Relaxed structures from a DFT study of the aqueous cleavage of the Ge-O bond of Ge(OH)F2-OGe(OH)3 (a cluster model of GeO2) by HF2⁻; 3 further explicit waters

They can include metastable forms and fragments. Learned potentials proposed many of the starting structures.

The reactants' complex (4 F, 2 Ge, 11 H and 8 O atoms, charge -1, singlet), relaxed in B3LYP-D4 in a continuum of water:
25
pbc="F F F"
O 0.064 2.094 -1.936
Ge -0.597 1.285 -0.524
O -1.782 2.408 0.131
O -1.234 -0.31 -0.958
O 0.683 1.069 0.727
Ge 1.83 -0.195 1.057
O 1.323 -1.852 1.029
F 2.551 0.203 2.6
F 3.212 -0.028 -0.015
F -1.192 -1.96 1.002
F -3.071 1.364 2.25
O -1.626 -0.398 2.952
O 2.138 0.563 -2.747
O 0.516 -1.643 -2.641
H 0.854 1.594 -2.286
H -2.279 2.038 0.899
H -1.279 -0.948 -0.18
H 0.307 -1.942 1.024
H -1.462 -1.036 2.184
H -2.433 0.589 2.562
H -0.758 -0.024 3.173
H 1.624 -0.283 -2.773
H 2.709 0.473 -1.966
H 0.076 -1.851 -3.478
H -0.175 -1.21 -2.086

The products' complex (4 F, 2 Ge, 11 H and 8 O atoms, charge -1, singlet), relaxed in B3LYP-D4 in a continuum of water:
25
pbc="F F F"
O -1.136 -1.068 2.133
Ge -1.412 0.649 1.723
O 0.129 1.512 1.509
O -2.276 1.322 3.118
O -2.419 0.689 0.285
Ge 0.674 0.513 -2.358
O -1.103 0.209 -1.943
F 2.455 0.798 -2.622
F 0.289 1.766 -3.625
F 0.672 -0.834 -3.593
F 0.706 1.823 -1.048
O -0.515 -2.531 -0.115
O 2.344 -0.135 1.286
O 1.267 -0.835 -1.026
H -0.506 -1.193 2.863
H 0.306 1.686 0.55
H -2.358 2.289 3.071
H -1.431 -0.569 -2.417
H 1.736 -0.514 -0.196
H -1.899 0.497 -0.556
H -0.757 -2.103 0.74
H 3.145 0.409 1.242
H 1.628 0.478 1.571
H 0.562 -1.487 -0.717
H -0.1 -3.373 0.127

An intermediate (4 F, 2 Ge, 11 H and 8 O atoms, charge -1, singlet), relaxed in B3LYP-D4 in a continuum of water:
25
pbc="F F F"
O -2.189 1.801 -2.101
Ge -1.674 0.594 -0.912
O -1.502 1.259 0.736
O -2.926 -0.642 -1.006
O -0.088 -0.134 -1.257
Ge 1.436 0.741 -1.637
O 2.546 1.344 -0.363
F 2.328 -0.849 -1.761
F 0.552 2.36 -1.576
F 1.78 1.046 -3.354
F -2.223 -2.763 0.528
O 0.105 -2.398 0.274
O 1.196 -1.396 2.491
O 0.976 1.268 2
H -1.467 2.44 -2.239
H -2.313 1.668 1.079
H -2.734 -1.419 -0.429
H 3.241 0.687 -0.194
H 0.145 -1.63 -0.347
H 0.502 -2.056 1.128
H -1.163 -2.619 0.442
H 1.117 -0.412 2.37
H 0.692 -1.596 3.294
H 0.081 1.322 1.596
H 1.584 1.382 1.239

An intermediate (4 F, 2 Ge, 11 H and 8 O atoms, charge -1, singlet), relaxed in B3LYP-D4 in a continuum of water:
25
pbc="F F F"
O -0.195 -1.864 -0.914
Ge -1.224 -1.271 0.423
O -2.87 -1.052 -0.2
O -1.429 -2.533 1.658
O -0.534 0.179 1.144
Ge -0.542 1.914 0.456
O 0.677 1.367 -1.032
F -1.959 1.509 -0.656
F 0.954 2.3 1.413
F -1.647 2.506 1.77
F -0.507 3.575 -0.291
O -0.399 -0.028 -3.013
O 2.242 -0.678 -0.343
O 1.804 -0.634 2.327
H 0.743 -1.589 -0.77
H -2.935 -0.135 -0.533
H -0.582 -2.905 1.954
H 1.337 0.665 -0.757
H 2.257 0.06 2.829
H -1.319 0.18 -3.239
H -0.451 -0.808 -2.415
H 3.142 -0.794 -0.681
H 2.294 -0.696 0.647
H 0.946 -0.233 2.045
H 0.2 0.964 -1.821

An intermediate (4 F, 2 Ge, 11 H and 8 O atoms, charge -1, singlet), relaxed in B3LYP-D4 in a continuum of water:
25
pbc="F F F"
O 0.638 -2.293 2.068
Ge 1.096 -1.533 0.534
O 1.876 -2.823 -0.408
O 2.24 -0.217 0.961
O -0.295 -0.907 -0.336
Ge -0.12 -0.228 -2.081
O -0.573 1.503 -1.492
F 1.68 0.131 -1.738
F -1.86 -0.663 -2.443
F 0.086 0.398 -3.789
F 0.431 -1.908 -2.664
O -2.431 -0.348 1.154
O -1.305 1.964 0.825
O 0.81 1.741 2.312
H 0.334 -1.647 2.727
H 1.541 -2.756 -1.327
H 2.441 0.255 0.129
H -0.989 1.795 -0.187
H 1.392 1.076 1.871
H -1.711 -0.693 0.559
H -3.258 -0.464 0.661
H -0.472 1.919 1.411
H -1.851 1.136 1.046
H 1.341 2.549 2.379
H -1.039 2.012 -2.172

An intermediate (4 F, 2 Ge, 11 H and 8 O atoms, charge -1, singlet), relaxed in B3LYP-D4 in a continuum of water:
25
pbc="F F F"
O -0.477 0.036 -3.008
Ge -0.184 -0.861 -1.521
O 1.386 -1.658 -1.556
O -1.561 -1.93 -1.256
O -0.129 0.305 -0.122
Ge 1.27 0.676 1.268
O 2.213 -0.842 0.802
F 0.231 -0.301 2.451
F 2.182 1.598 -0.032
F 0.261 2.146 1.613
F 2.436 1.159 2.572
O -2.581 0.779 0.575
O -1.911 -1.742 1.486
O 1.467 1.954 -2.684
H 0.188 0.773 -3.046
H 1.836 -1.458 -0.683
H 2.037 -1.542 1.449
H -1.737 -2.002 -0.284
H -1.111 -1.348 1.898
H -1.061 0.604 0.162
H -2.701 1.445 1.27
H -2.65 -0.09 1.029
H -2.239 -2.409 2.107
H 1.133 2.861 -2.754
H 1.703 1.846 -1.737
